Relaxed structures: Zr9Mo4O3

In Zr9Mo4O3, one O atom in 6 was replaced by N, F or S. All runs used one cell of 32 atoms, in which the atoms and the lattice relaxed.

Zr9Mo4O3 (P63/mmc), relaxed in HISS:
{"group": "P6_3/mmc", "cell": {"a": 8.649, "c": 8.408}, "sites": [["Mo", "2a", 0, 0, 0], ["Mo", "6h", 0.1072, 0.2143, 0.75], ["O", "6g", 0, 0.5, 0], ["Zr", "6h", 0.0921, 0.546, 0.75], ["Zr", "12k", 0.2049, 0.4099, 0.062]]}

N substituting for O in Zr9Mo4O3 (P63/mmc), 1 in 6, relaxed in r2SCAN:
{"group": "C2/m", "cell": {"a": 14.989, "b": 8.661, "c": 8.493, "beta": 90.2}, "sites": [["Mo", "2a", 0, 0, 0], ["Mo", "2c", 0, 0, 0.5], ["Mo", "4i", 0.1072, 0, 0.2503], ["Mo", "8j", 0.054, 0.1611, 0.7495], ["N", "2b", 0, 0.5, 0], ["O", "2d", 0, 0.5, 0.5], ["O", "4e", 0.25, 0.25, 0], ["O", "4f", 0.25, 0.25, 0.5], ["Zr", "4i", 0.0461, 0.5, 0.7524], ["Zr", "4i", 0.2047, 0, 0.9384], ["Zr", "4i", 0.2055, 0, 0.5622], ["Zr", "8j", 0.1014, 0.3106, 0.061], ["Zr", "8j", 0.1023, 0.3078, 0.4389], ["Zr", "8j", 0.2275, 0.3191, 0.7503]]}

N substituting for O in Zr9Mo4O3 (P63/mmc), 1 in 6, relaxed in PBEsol:
{"group": "C2/m", "cell": {"a": 14.83, "b": 8.538, "c": 8.463, "beta": 90.11}, "sites": [["Mo", "2a", 0, 0, 0], ["Mo", "2c", 0, 0, 0.5], ["Mo", "4i", 0.1075, 0, 0.2502], ["Mo", "8j", 0.0544, 0.1618, 0.7495], ["N", "2b", 0, 0.5, 0], ["O", "2d", 0, 0.5, 0.5], ["O", "4e", 0.25, 0.25, 0], ["O", "4f", 0.25, 0.25, 0.5], ["Zr", "4i", 0.0459, 0.5, 0.7521], ["Zr", "4i", 0.2053, 0, 0.939], ["Zr", "4i", 0.2058, 0, 0.5617], ["Zr", "8j", 0.1017, 0.3107, 0.0604], ["Zr", "8j", 0.1025, 0.3081, 0.4394], ["Zr", "8j", 0.2277, 0.3187, 0.7503]]}

N substituting for O in Zr9Mo4O3 (P63/mmc), 1 in 6, relaxed in HSE06:
{"group": "C2/m", "cell": {"a": 14.975, "b": 8.658, "c": 8.421, "beta": 90.22}, "sites": [["Mo", "2a", 0, 0, 0], ["Mo", "2c", 0, 0, 0.5], ["Mo", "4i", 0.1069, 0, 0.2502], ["Mo", "8j", 0.0539, 0.1607, 0.7494], ["N", "2b", 0, 0.5, 0], ["O", "2d", 0, 0.5, 0.5], ["O", "4e", 0.25, 0.25, 0], ["O", "4f", 0.25, 0.25, 0.5], ["Zr", "4i", 0.0461, 0.5, 0.7525], ["Zr", "4i", 0.2046, 0, 0.9383], ["Zr", "4i", 0.2055, 0, 0.5624], ["Zr", "8j", 0.1013, 0.3105, 0.0613], ["Zr", "8j", 0.1022, 0.3077, 0.4387], ["Zr", "8j", 0.2276, 0.3188, 0.7502]]}

N substituting for O in Zr9Mo4O3 (P63/mmc), 1 in 6, relaxed in HISS:
{"group": "C2/m", "cell": {"a": 14.985, "b": 8.665, "c": 8.398, "beta": 90.25}, "sites": [["Mo", "2a", 0, 0, 0], ["Mo", "2c", 0, 0, 0.5], ["Mo", "4i", 0.1067, 0, 0.2502], ["Mo", "8j", 0.0537, 0.1604, 0.7493], ["N", "2b", 0, 0.5, 0], ["O", "2d", 0, 0.5, 0.5], ["O", "4e", 0.25, 0.25, 0], ["O", "4f", 0.25, 0.25, 0.5], ["Zr", "4i", 0.0459, 0.5, 0.7526], ["Zr", "4i", 0.2044, 0, 0.9385], ["Zr", "4i", 0.2054, 0, 0.5621], ["Zr", "8j", 0.1012, 0.3103, 0.061], ["Zr", "8j", 0.1021, 0.3074, 0.4391], ["Zr", "8j", 0.2278, 0.3187, 0.7502]]}

F substituting for O in Zr9Mo4O3 (P63/mmc), 1 in 6, relaxed in r2SCAN:
{"group": "C2/m", "cell": {"a": 15.035, "b": 8.679, "c": 8.503, "beta": 90.25}, "sites": [["F", "2b", 0, 0.5, 0], ["Mo", "2a", 0, 0, 0], ["Mo", "2c", 0, 0, 0.5], ["Mo", "4i", 0.1089, 0, 0.7497], ["Mo", "8j", 0.0537, 0.1611, 0.2494], ["O", "2d", 0, 0.5, 0.5], ["O", "4e", 0.25, 0.25, 0], ["O", "4f", 0.25, 0.25, 0.5], ["Zr", "4i", 0.0491, 0.5, 0.257], ["Zr", "4i", 0.2049, 0, 0.4385], ["Zr", "4i", 0.2065, 0, 0.0627], ["Zr", "8j", 0.1028, 0.3064, 0.5635], ["Zr", "8j", 0.105, 0.2984, 0.9344], ["Zr", "8j", 0.2263, 0.3187, 0.2507]]}

F substituting for O in Zr9Mo4O3 (P63/mmc), 1 in 6, relaxed in PBEsol:
{"group": "C2/m", "cell": {"a": 14.867, "b": 8.575, "c": 8.465, "beta": 90.26}, "sites": [["F", "2b", 0, 0.5, 0], ["Mo", "2a", 0, 0, 0], ["Mo", "2c", 0, 0, 0.5], ["Mo", "4i", 0.1091, 0, 0.7496], ["Mo", "8j", 0.054, 0.1616, 0.2495], ["O", "2d", 0, 0.5, 0.5], ["O", "4e", 0.25, 0.25, 0], ["O", "4f", 0.25, 0.25, 0.5], ["Zr", "4i", 0.0488, 0.5, 0.257], ["Zr", "4i", 0.2051, 0, 0.4388], ["Zr", "4i", 0.2069, 0, 0.0621], ["Zr", "8j", 0.1029, 0.3068, 0.5628], ["Zr", "8j", 0.1049, 0.2984, 0.9346], ["Zr", "8j", 0.2265, 0.3184, 0.2506]]}

F substituting for O in Zr9Mo4O3 (P63/mmc), 1 in 6, relaxed in HSE06:
{"group": "C2/m", "cell": {"a": 14.995, "b": 8.675, "c": 8.448, "beta": 90.31}, "sites": [["F", "2b", 0, 0.5, 0], ["Mo", "2a", 0, 0, 0], ["Mo", "2c", 0, 0, 0.5], ["Mo", "4i", 0.1086, 0, 0.7497], ["Mo", "8j", 0.0536, 0.1605, 0.2495], ["O", "2d", 0, 0.5, 0.5], ["O", "4e", 0.25, 0.25, 0], ["O", "4f", 0.25, 0.25, 0.5], ["Zr", "4i", 0.0493, 0.5, 0.2576], ["Zr", "4i", 0.2048, 0, 0.4389], ["Zr", "4i", 0.2069, 0, 0.0629], ["Zr", "8j", 0.1028, 0.3062, 0.5636], ["Zr", "8j", 0.1051, 0.2978, 0.9348], ["Zr", "8j", 0.2264, 0.3181, 0.2508]]}

F substituting for O in Zr9Mo4O3 (P63/mmc), 1 in 6, relaxed in HISS:
{"group": "C2/m", "cell": {"a": 15.001, "b": 8.678, "c": 8.432, "beta": 90.32}, "sites": [["F", "2b", 0, 0.5, 0], ["Mo", "2a", 0, 0, 0], ["Mo", "2c", 0, 0, 0.5], ["Mo", "4i", 0.1082, 0, 0.7496], ["Mo", "8j", 0.0535, 0.1601, 0.2495], ["O", "2d", 0, 0.5, 0.5], ["O", "4e", 0.25, 0.25, 0], ["O", "4f", 0.25, 0.25, 0.5], ["Zr", "4i", 0.049, 0.5, 0.2575], ["Zr", "4i", 0.2048, 0, 0.4387], ["Zr", "4i", 0.2068, 0, 0.063], ["Zr", "8j", 0.1028, 0.306, 0.5634], ["Zr", "8j", 0.1051, 0.2981, 0.9352], ["Zr", "8j", 0.2264, 0.3181, 0.2508]]}

S substituting for O in Zr9Mo4O3 (P63/mmc), 1 in 6, relaxed in r2SCAN:
{"group": "C2/m", "cell": {"a": 15.099, "b": 8.745, "c": 8.571, "beta": 90.12}, "sites": [["Mo", "2a", 0, 0, 0], ["Mo", "2c", 0, 0, 0.5], ["Mo", "4i", 0.1088, 0, 0.2503], ["Mo", "8j", 0.0543, 0.1576, 0.7476], ["O", "2d", 0, 0.5, 0.5], ["O", "4e", 0.25, 0.25, 0], ["O", "4f", 0.25, 0.25, 0.5], ["S", "2b", 0, 0.5, 0], ["Zr", "4i", 0.0528, 0.5, 0.7341], ["Zr", "4i", 0.2064, 0, 0.5612], ["Zr", "4i", 0.2071, 0, 0.9356], ["Zr", "8j", 0.1026, 0.3027, 0.4368], ["Zr", "8j", 0.1073, 0.2947, 0.0649], ["Zr", "8j", 0.227, 0.318, 0.748]]}

S substituting for O in Zr9Mo4O3 (P63/mmc), 1 in 6, relaxed in PBEsol:
{"group": "C2/m", "cell": {"a": 14.934, "b": 8.633, "c": 8.529, "beta": 90.07}, "sites": [["Mo", "2a", 0, 0, 0], ["Mo", "2c", 0, 0, 0.5], ["Mo", "4i", 0.1091, 0, 0.2508], ["Mo", "8j", 0.0544, 0.1584, 0.7479], ["O", "2d", 0, 0.5, 0.5], ["O", "4e", 0.25, 0.25, 0], ["O", "4f", 0.25, 0.25, 0.5], ["S", "2b", 0, 0.5, 0], ["Zr", "4i", 0.0528, 0.5, 0.7343], ["Zr", "4i", 0.2065, 0, 0.5603], ["Zr", "4i", 0.2077, 0, 0.9363], ["Zr", "8j", 0.1027, 0.3037, 0.4369], ["Zr", "8j", 0.1073, 0.2948, 0.0649], ["Zr", "8j", 0.2272, 0.3177, 0.7481]]}

S substituting for O in Zr9Mo4O3 (P63/mmc), 1 in 6, relaxed in HSE06:
{"group": "C2/m", "cell": {"a": 15.056, "b": 8.734, "c": 8.513, "beta": 90.11}, "sites": [["Mo", "2a", 0, 0, 0], ["Mo", "2c", 0, 0, 0.5], ["Mo", "4i", 0.1085, 0, 0.2496], ["Mo", "8j", 0.0543, 0.1571, 0.7475], ["O", "2d", 0, 0.5, 0.5], ["O", "4e", 0.25, 0.25, 0], ["O", "4f", 0.25, 0.25, 0.5], ["S", "2b", 0, 0.5, 0], ["Zr", "4i", 0.0523, 0.5, 0.734], ["Zr", "4i", 0.2066, 0, 0.5618], ["Zr", "4i", 0.2074, 0, 0.9352], ["Zr", "8j", 0.1028, 0.3021, 0.4372], ["Zr", "8j", 0.1073, 0.2951, 0.0643], ["Zr", "8j", 0.2273, 0.3179, 0.7481]]}

S substituting for O in Zr9Mo4O3 (P63/mmc), 1 in 6, relaxed in HISS:
{"group": "C2/m", "cell": {"a": 15.064, "b": 8.74, "c": 8.494, "beta": 90.17}, "sites": [["Mo", "2a", 0, 0, 0], ["Mo", "2c", 0, 0, 0.5], ["Mo", "4i", 0.1081, 0, 0.2493], ["Mo", "8j", 0.0543, 0.1565, 0.7474], ["O", "2d", 0, 0.5, 0.5], ["O", "4e", 0.25, 0.25, 0], ["O", "4f", 0.25, 0.25, 0.5], ["S", "2b", 0, 0.5, 0], ["Zr", "4i", 0.0521, 0.5, 0.7342], ["Zr", "4i", 0.2068, 0, 0.562], ["Zr", "4i", 0.2073, 0, 0.9349], ["Zr", "8j", 0.1028, 0.3018, 0.4375], ["Zr", "8j", 0.1072, 0.2949, 0.064], ["Zr", "8j", 0.2274, 0.3179, 0.7483]]}
